Relaxed structures: amorphous Sn71W16Zn13 oxide

A learned potential made each cell by melting and quenching, and DFT then relaxed it at 0 K.

A cell of the glass, with its volume free (O65Sn23W5Zn4), relaxed in r2SCAN+rVV10:
97
Lattice="10.8567 0 0 0 10.8567 0 0 0 10.8567" pbc="T T T"
O 3.525 9.14 0.029
O 3.226 1.076 0.11
O 2.731 3.726 0.083
O 1.884 6.756 0.155
O 10.662 0.919 0.318
O 7.98 1.45 0.526
O 7.977 4.156 0.703
O 9.22 9.411 0.734
O 5.389 2.554 0.894
O 1.118 9.495 0.883
Sn 9.556 2.617 1.207
Sn 6.084 4.576 1.253
Sn 6.398 0.663 1.416
O 6.484 6.604 1.399
Sn 2.927 10.259 1.612
O 6.407 9.372 1.702
W 10.433 10.308 1.676
O 0.452 3.289 1.857
O 4.162 5.189 1.869
O 4.539 0.373 2.261
O 1.536 0.516 2.502
O 9.566 0.865 2.509
W 6.878 7.917 2.612
O 3.309 8.76 2.792
O 8.505 6.556 3.025
O 8.829 3.342 3.118
Sn 1.48 2.389 3.211
O 10.545 9.373 3.206
O 6.773 1.28 3.302
O 6.137 4.47 3.358
O 3.564 2.612 3.723
O 8.005 8.893 3.736
O 0.619 7.029 3.813
O 1.924 4.396 3.893
Sn 4.09 4.745 3.86
O 5.664 7.576 3.882
Sn 4.945 1.155 4.048
Sn 8.002 4.824 4.084
Zn 9.107 1.727 4.206
Sn 9.664 7.858 4.187
O 3.138 6.474 4.376
O 0.201 1.97 4.611
Sn 3.809 8.439 4.628
W 1.278 5.778 4.926
O 4.953 10.231 5.041
O 10.384 5.318 5.335
O 7.991 6.409 5.553
O 2.301 9.228 5.612
O 7.993 3.856 5.848
O 8.607 0.996 5.935
O 5.283 1.858 5.914
O 4.401 4.545 5.874
O 9.975 8.491 6.013
Zn 6.68 7.688 6.145
Zn 0.748 2.049 6.383
O 4.75 7.593 6.37
O 2.679 1.161 6.489
O 1.747 6.483 6.501
O 1.839 3.813 6.63
O 7.225 9.486 6.619
Sn 5.837 0.069 6.791
Sn 3.666 2.904 6.765
Sn 9.226 10.124 6.768
Sn 9.103 5.385 6.958
O 0.201 0.167 7.207
O 10.202 3.395 7.212
Sn 8.338 2.515 7.349
Sn 2.307 10.186 7.304
Sn 3.468 6.717 7.619
O 6.816 1.334 7.992
O 4.474 10.095 8.01
O 8.437 7.22 8.068
O 2.386 8.291 8.214
O 7.934 4.415 8.384
Sn 0.898 4.144 8.505
O 10.439 5.67 8.507
O 4.305 2.571 8.656
O 2.714 5.232 8.776
O 8.885 9.987 8.769
O 9.225 1.66 8.924
O 1.513 2.317 8.866
Sn 0.175 0.913 9.234
O 1.674 10.433 9.242
O 4.539 7.16 9.358
W 8.782 8.168 9.549
O 10.613 8.282 9.476
Zn 7.701 0.579 9.631
Sn 5.115 9.158 9.734
O 6.989 8.544 9.88
Sn 8.97 4.972 10.019
Sn 1.653 8.483 10.07
O 5.116 4.599 10.334
O 5.869 0.091 10.387
O 10.389 3.696 10.352
W 3.989 2.575 10.455
Sn 3.496 5.731 10.72
O 8.843 6.778 10.78

A cell of the glass, with its volume free (O65Sn23W5Zn4), relaxed in r2SCAN+rVV10:
97
Lattice="10.6729 0 0 0 10.6729 0 0 0 10.6729" pbc="T T T"
O 10.611 2.513 0.105
O 7.779 3.552 0.07
O 9.827 7.692 0.094
O 3.064 0.568 0.263
Sn 5.034 1.108 0.515
Sn 3.605 6.807 0.546
Sn 6.621 5.149 0.622
O 2.515 8.641 0.715
O 2.362 3.677 0.78
Zn 1.522 1.877 1.108
O 7.371 9.037 1.107
Sn 9.322 9.474 1.151
Sn 8.512 2.06 1.259
O 5.403 7.457 1.309
O 8.313 6.092 1.549
O 0.235 5.396 1.627
O 4.705 10.016 1.684
O 6.53 1.566 1.766
O 9.336 0.49 2.128
O 1.471 0.332 2.238
W 2.846 9.911 2.225
O 4.025 2.316 2.407
O 6.177 4.606 2.43
O 3.03 5.996 2.353
W 9.722 6.398 2.554
O 9.932 8.223 2.62
W 6.196 8.656 2.619
Sn 2.921 3.971 2.797
O 8.908 3.108 2.931
O 1.169 3.062 3.167
O 2.172 8.625 3.273
Sn 5.441 1.319 3.542
O 6.5 10.248 3.484
O 7.35 7.648 3.565
O 4.751 8.224 3.708
O 3.71 10.672 3.806
Sn 7.377 4.152 3.961
O 9.039 5.526 4.01
Sn 2.521 6.835 4.171
O 0.521 6.681 4.353
Sn 10.363 3.009 4.456
O 6.067 2.815 4.564
O 2.903 4.909 4.685
O 0.2 1.199 5.245
O 6.518 5.462 5.192
Sn 4.425 9.5 5.413
O 8.65 3.333 5.486
O 5.153 0.746 5.624
Sn 7.252 7.246 5.638
O 3.422 7.747 5.713
O 6.441 9.129 5.847
O 8.849 8.453 5.912
O 0.733 9.157 5.883
O 2.832 2.756 6.133
O 2.711 0.169 6.197
O 0.33 4.01 6.185
Sn 10.59 7.349 6.255
W 0.902 0.15 6.527
W 4.156 1.747 6.809
Sn 2.177 4.564 6.83
O 8.909 6.157 6.898
O 1.595 6.445 6.919
Zn 5.888 4.878 6.977
Sn 7.859 9.908 7.167
O 5.233 3.035 7.295
Sn 9.241 4.18 7.28
O 6.066 6.872 7.264
O 4.436 9.273 7.463
O 9.768 10.552 7.538
O 6.883 0.881 7.648
O 3.947 5.27 7.581
Sn 4.127 7.257 7.584
O 1.112 1.166 8.069
O 7.36 4.203 8.054
O 9.233 2.473 8.257
O 10.418 7.818 8.252
O 3.715 1.174 8.429
O 1.96 9.25 8.54
O 7.796 8.691 8.742
O 1.982 3.893 8.795
Sn 7.222 2.388 8.93
Sn 8.807 6.917 9.046
O 9.94 5.132 9.149
Sn 3.647 9.953 9.238
Sn 10.175 1.043 9.267
O 4.245 7.821 9.534
Zn 3.768 3.79 9.636
O 5.383 2.617 9.934
O 7.075 6.492 9.909
Sn 0.904 8.242 9.857
O 5.497 10.291 9.902
Zn 6.322 8.448 10.057
O 8.292 0.973 10.178
O 1.817 6.393 10.214
Sn 0.795 4.537 10.363
O 0.037 10.117 10.442
O 4.662 5.179 10.668

A cell of the glass, with its volume free (O66Sn23W5Zn5), relaxed in r2SCAN+rVV10:
99
Lattice="10.7861 0 0 0 10.7861 0 0 0 10.7861" pbc="T T T"
O 5.05 4.967 0.217
Sn 3.237 0.763 0.437
O 5.571 7.7 0.682
O 0.113 9.091 0.734
O 6.455 10.607 0.691
O 7.94 5.749 0.817
O 2.471 7.436 0.91
O 4.085 9.773 0.965
Sn 0.922 3.661 1.142
Sn 8.036 3.773 1.211
O 8.114 8.599 1.198
Sn 4.403 3.465 1.267
W 0.148 10.695 1.376
O 6.3 2.804 1.605
O 8.629 1.897 1.81
O 2.596 4.505 1.947
O 9.989 4.201 1.972
W 8.413 7.099 1.972
O 1.925 10.624 1.99
O 3.644 1.82 2.116
Sn 6.942 0.919 2.299
O 0.607 2.026 2.394
O 10.182 7.012 2.409
Sn 3.15 8.737 2.439
O 9.745 10.564 2.673
O 3.802 6.847 3.032
O 4.894 4.471 3.128
O 7.948 4.066 3.375
O 7.388 6.901 3.43
Zn 2.205 1.779 3.48
Sn 9.699 2.775 3.473
O 7.204 10.164 3.542
W 3.148 5.301 3.817
O 1.634 8.672 3.808
O 5.763 1.526 3.937
O 1.407 5.775 3.954
O 4.275 9.427 4.029
Sn 6.276 3.502 4.222
Sn 0.136 7.351 4.324
O 8.477 1.662 4.518
O 2.967 3.501 4.532
O 9.224 8.52 4.453
Sn 9.045 10.535 4.681
O 0.172 3.294 4.864
O 0.128 0.074 5.133
O 2.742 0.856 5.051
Sn 5.824 10.374 5.072
O 9.691 6.017 5.257
Zn 4.419 7.793 5.318
Sn 7.92 7.274 5.441
O 3.636 6.013 5.461
O 6.198 8.341 5.647
Sn 1.776 9.875 5.594
O 7.029 5.458 5.829
Sn 3.69 2.327 6.034
O 5.392 3.541 5.982
O 7.596 10.47 6.138
O 0.703 8.104 6.166
Sn 10.592 4.441 6.373
O 5.014 0.792 6.595
O 3.352 8.875 6.58
O 1.841 4.347 6.96
O 8.669 8.114 7.18
Zn 2.979 5.925 7.344
O 8.969 3.956 7.496
W 6.459 4.901 7.523
O 1.698 10.597 7.492
O 9.434 0.864 7.664
O 4.973 5.777 7.756
O 10.687 5.831 7.814
O 3.549 2.479 8.027
Sn 10.542 7.824 7.995
Sn 8.205 10.042 8.026
O 0.547 2.48 8.356
O 6.346 3.271 8.357
Zn 8.434 2.325 8.465
Sn 2.948 9.342 8.537
Sn 5.32 1.495 8.608
O 7.512 5.816 8.632
Sn 0.312 0.567 8.761
O 7.158 0.817 8.856
Sn 1.989 3.657 8.923
O 1.589 7.904 8.878
O 10.037 9.562 8.898
Sn 9.43 5.153 9.302
O 2.874 5.442 9.274
O 6.989 8.944 9.293
O 4.618 10.428 9.27
O 4.296 8.079 9.437
O 9.87 7.007 9.909
O 1.994 10.638 9.956
O 8.599 3.518 10.119
O 0.483 4.582 10.214
O 4.689 1.976 10.479
W 5.711 9.226 10.515
Sn 3.929 6.509 10.635
O 10.472 0.957 10.75
Zn 0.784 7.419 10.736
O 2.247 2.667 10.754

A cell of the glass, with its volume free (O68Sn23W6Zn4), relaxed in r2SCAN+rVV10:
101
Lattice="10.8618 0 0 0 10.8618 0 0 0 10.8618" pbc="T T T"
Zn 7.279 10.045 0.009
Sn 0.652 6.232 0.401
O 8.371 3.429 0.645
O 6.396 5.811 0.558
O 8.823 8.77 0.737
O 9.51 6.046 0.766
O 2.589 5.683 0.868
O 1.114 10.791 0.99
O 4.275 0.893 1.213
Sn 6.526 3.685 1.206
O 0.576 4.306 1.319
Sn 10.841 9.251 1.343
Sn 2.467 3.655 1.544
O 4.522 4.158 1.542
Sn 9.575 4.194 1.944
O 7.023 10.706 1.866
O 0.866 7.46 2.115
W 5.399 0.543 2.48
O 6.213 2.215 2.555
O 4.274 6.779 2.572
Zn 8.094 9.281 2.621
O 4.83 9.663 2.681
O 2.253 2.123 2.873
O 9.838 2.523 3.042
O 6.854 4.739 2.988
O 7.074 7.809 3.053
O 9.893 9.733 3.051
Sn 2.285 6.849 3.344
O 2.346 10.186 3.28
O 2.746 4.791 3.399
O 9.592 5.522 3.383
Sn 4.942 5.003 3.476
Sn 5.263 8.146 3.804
Zn 7.795 6.263 3.942
W 2.471 0.818 4.121
O 4.427 0.961 4.119
O 3.36 7.957 4.621
O 0.661 0.806 4.765
O 0.55 3.722 4.796
W 9.934 2.359 4.87
O 5.649 6.426 4.859
O 9.062 0.795 4.975
O 4.499 3.824 4.993
O 0.73 8.55 4.955
O 1.44 6.122 5.091
Sn 10.189 9.928 5.081
Sn 10.393 5.494 5.211
O 5.706 9.393 5.343
O 8.804 3.593 5.361
O 8.976 6.912 5.434
Sn 2.468 4.182 5.502
O 2.681 2.148 5.743
Zn 5.042 2.173 5.784
O 8.384 9.397 5.876
O 6.461 0.918 6.014
O 2.702 10.584 6.03
Sn 2.324 8.616 6.189
W 6.82 10.122 6.566
O 3.529 5.613 6.734
O 10.709 2.195 6.843
O 6.997 5.209 6.828
Sn 5.347 6.471 6.883
O 0.07 10.202 7.01
Sn 1.441 0.921 7.141
O 9.912 5.311 7.167
O 1.449 4.407 7.285
O 6.754 7.891 7.288
O 4.064 8.159 7.298
Sn 8.436 6.765 7.385
O 8.308 0.347 7.749
O 5.175 2.994 7.732
O 1.36 7.718 7.748
O 2.519 2.288 8.213
O 5.876 10.149 8.156
Sn 10.586 3.795 8.268
Sn 2.305 5.927 8.349
O 8.462 3.024 8.486
Sn 6.837 4.223 8.592
O 9.302 8.016 8.712
Sn 0.131 9.117 8.766
O 5.492 5.806 8.858
O 1.749 10.587 8.872
W 3.99 2.673 9.129
Sn 4.753 8.764 9.139
W 8.961 1.169 9.17
O 8.166 5.713 9.19
O 4.348 0.979 9.546
O 10.585 2.242 9.503
O 3.378 4.464 9.544
O 0.65 5.39 9.459
O 3.437 7.127 9.653
O 9.958 10.589 9.77
O 5.78 3.365 10.172
O 7.64 1.006 10.342
O 6.465 8.393 10.273
O 0.591 8.186 10.547
Sn 2.679 0.25 10.687
Sn 4.475 5.771 10.736
Sn 7.991 7.047 10.678
O 3.796 9.489 10.668
O 2.689 2.379 10.858

A cell of the glass, with its volume free (O67Sn24W5Zn4), relaxed in r2SCAN+rVV10:
100
Lattice="11.0139 0 0 0 11.0139 0 0 0 11.0139" pbc="T T T"
O 4.252 1.98 0.114
O 9.155 7.193 0.203
W 5.987 2.216 0.48
O 7.712 9.244 0.472
O 3.768 4.666 0.643
O 10.483 9.452 0.55
Sn 2.88 0.564 0.789
O 5.849 6.143 0.981
Zn 6.306 8.017 0.95
O 9.977 1.132 1.084
Sn 1.89 4.058 1.07
O 8.766 4.796 1.303
O 1.857 2.142 1.392
O 2.077 7.314 1.442
O 2.357 9.761 1.528
O 0.271 5.272 1.571
O 6.141 0.894 1.708
O 6.336 3.554 1.733
Sn 9.052 8.685 1.934
O 5.085 9.265 1.927
Sn 4.913 4.96 2.414
Sn 3.406 8.365 2.606
O 7.404 7.807 2.7
O 2.419 5.053 2.815
O 3.651 0.595 2.87
W 10.084 1.382 2.926
O 8.297 2.444 2.874
W 8.139 4.244 2.857
O 10.912 2.88 2.962
O 10.564 7.929 3.034
Sn 0.929 6.489 3.056
O 9.021 10.34 3.064
Sn 5.445 10.778 3.222
O 0.623 0.287 3.283
O 4.531 6.769 3.296
O 6.716 5.247 3.514
O 4.298 3.642 3.749
O 9.296 4.777 4.125
O 2.032 7.978 4.095
Zn 0.407 9.454 4.105
Sn 6.209 7.507 4.252
Sn 2.322 0.895 4.353
O 4.522 9.057 4.466
O 6.616 0.265 4.626
Sn 2.563 4.143 4.634
O 9.459 1.19 4.721
O 0.916 5.412 4.829
O 1.52 2.536 4.917
Sn 8.361 10.37 5.025
O 7.474 8.577 5.385
O 1.981 10.275 5.366
O 3.914 1.394 5.64
O 10.24 9.758 5.607
O 6.056 6.473 5.925
Sn 3 8.674 5.93
Sn 10.25 5.144 6.009
O 9.897 7.074 6.007
O 3.508 4.115 6.385
Zn 9.399 1.748 6.604
O 10.561 3.274 6.685
O 3.363 6.846 6.697
Zn 7.857 7.002 6.713
O 8.381 0.027 6.924
O 8.383 5.076 6.904
Sn 4.809 5.52 7.115
O 1.34 8.159 7.107
W 4.283 2.296 7.16
Sn 10.413 8.628 7.195
O 5.675 3.667 7.356
O 4.056 9.413 7.535
O 0.727 5.297 7.727
O 5.426 1.147 7.966
O 8.104 2.364 8.006
O 2.926 2.29 8.233
O 8.674 8.047 8.157
Sn 1.988 6.73 8.439
Sn 7.319 0.575 8.506
Sn 7.49 4.172 8.471
Sn 0.112 3.549 8.602
O 6.296 5.892 8.6
O 10.848 1.653 8.877
O 3.612 5.523 8.901
O 6.343 9.836 8.954
O 10.818 9.319 9.081
W 4.628 9.29 9.261
O 9.387 4.474 9.444
O 2.758 8.329 9.568
O 8.828 10.815 9.621
Sn 8.942 8.813 9.95
O 6.189 3.807 10.15
O 0.648 6.902 10.053
O 5.181 7.78 10.118
Sn 10.592 0.366 10.339
Sn 5.092 5.567 10.274
O 7.091 1.454 10.351
O 0.825 4.16 10.38
O 4.115 10.515 10.434
O 1.494 10.883 10.483
Sn 10.246 5.576 10.901
Sn 1.32 8.718 10.962

A cell of the glass, with its volume free (O66Sn23W5Zn5), relaxed in r2SCAN+rVV10:
99
Lattice="10.8555 0 0 0 10.8555 0 0 0 10.8555" pbc="T T T"
Sn 5.405 1.322 0.075
O 10.305 7.14 0.234
O 7.978 2.377 0.477
Sn 6.7 7.007 0.661
O 8.018 8.819 0.676
O 4.659 6.278 0.899
Sn 1.57 2.741 1.009
O 0.631 9.945 1.076
Sn 9.544 5.386 1.212
O 2.589 0.976 1.345
O 0.593 4.57 1.326
O 5.047 3.006 1.362
O 3.481 9.306 1.363
O 5.56 0.209 1.807
Sn 0.283 8.143 1.781
W 8.76 2.129 2.036
O 5.858 8.202 2.038
O 8.649 0.245 2.09
O 10.626 1.981 2.076
O 8.144 6.64 2.086
Sn 7.097 9.84 2.134
O 1.981 7.203 2.197
Sn 3.971 7.518 2.415
O 8.893 4.01 2.527
Zn 10.746 0.065 2.692
O 2.431 3.478 2.669
Sn 3.698 10.78 2.777
Sn 1.507 5.335 2.944
O 10.511 6.401 2.866
Sn 4.393 3.65 3.147
O 10.088 9.024 3.217
O 6.014 4.765 3.325
O 7.524 2.161 3.38
O 3.532 5.684 3.446
O 1.852 10.669 3.64
O 4.419 1.558 3.745
O 4.056 9.019 3.89
Sn 8.919 7.612 4.043
O 7.376 9.206 4.012
Sn 7.542 4.049 4.275
O 10.634 0.926 4.614
O 1.162 4.889 4.87
O 8.383 5.873 4.866
O 3.697 3.627 5.069
O 9.196 3.502 5.337
W 1.249 0.235 5.356
O 10.564 7.203 5.435
O 2.887 7.062 5.534
Sn 4.624 1.768 5.714
O 6.315 3.102 5.735
O 7.687 0.607 5.837
Sn 10.194 5.215 5.754
W 3.084 5.285 5.822
O 2.515 1.353 5.853
O 8.722 8.761 5.905
O 5.154 10.612 5.888
Sn 3.883 8.786 5.97
O 1.926 9.446 5.955
W 7.08 9.793 5.979
O 5.922 8.175 6.071
O 4.813 5.522 6.443
Zn 8.466 2.247 6.633
Sn 10.52 8.602 6.891
O 10.8 10.607 6.871
O 2.271 4.878 7.278
O 4.442 2.496 7.503
Sn 5.807 3.986 7.643
O 7.092 5.704 7.647
O 10.182 5.154 7.702
O 1.13 7.561 7.789
O 7.289 9.712 7.753
O 4.055 8.268 7.898
Sn 5.608 7.042 7.959
O 9.791 2.29 8.112
O 1.485 2.389 8.102
O 7.526 3.122 8.193
Sn 0.181 0.841 8.711
O 9.775 8.218 8.79
Sn 0.208 3.792 8.913
O 4.795 5.348 8.936
Zn 3.202 2.258 8.985
Zn 8.103 4.927 9.086
O 1.47 10.305 9.1
Zn 8.121 1.713 9.431
O 9.345 0.082 9.505
W 0.654 7.196 9.492
O 1.182 5.514 9.634
O 6.642 7.85 9.603
Sn 8.051 9.436 9.615
O 5.494 2.893 9.721
O 3.843 0.553 9.945
O 6.852 0.232 10.122
O 9.564 4.562 10.225
O 0.352 2.241 10.367
O 1.899 8.055 10.394
O 2.932 3.55 10.551
Sn 4.819 4.483 10.758
O 6.929 5.173 10.804
Sn 2.386 10.223 10.809
